Relaxed surfaces of Ba4Ge3O10 (C2/c)

Miller indices refer to the conventional cell with roughly a = 10.2 Å, b = 5.9 Å, c = 18.8 Å, beta = 100.7°. A slab's termination, or an adsorbate's site, needn't be the most stable one. Unless it was free, the lattice is the bulk crystal's, which may come from another functional.

A (001) slab (8 Ba, 6 Ge and 20 O atoms), relaxed in r2SCAN:
34
Lattice="5.8808 0 0 -2.9404 5.2855 0 0 0 32.5477" pbc="T T F"
Ba 3.004 0.566 8.107
O 4.131 2.901 8.324
O 1.348 3.655 8.325
O 0.533 0.373 8.804
Ge 2.936 4.009 8.907
Ba -0.124 2.432 10.216
O 3.84 0.507 10.666
O 2.846 3.596 10.723
Ge 1.819 4.718 11.678
O -0.021 0.462 12.644
O 0.809 3.695 12.646
Ba 2.733 1.725 13.023
Ge -0.048 0.11 14.478
O 3.239 3.703 14.681
O 4.262 0.689 14.954
O 1.245 1.142 15.022
Ba 0.008 3.576 15.407
Ba 2.932 1.709 17.14
O 1.695 4.143 17.525
O -1.322 4.596 17.594
O -0.298 1.582 17.866
Ge 2.989 5.176 18.069
Ba 0.207 3.56 19.525
O 2.131 1.59 19.902
O 2.962 4.823 19.904
Ge 1.121 0.568 20.869
O 0.094 1.689 21.825
O -0.899 4.779 21.881
Ba 3.064 2.853 22.332
Ge 0.004 1.276 23.641
O 2.407 4.912 23.744
O 1.593 1.631 24.223
O -1.19 2.385 24.224
Ba -0.063 4.72 24.441
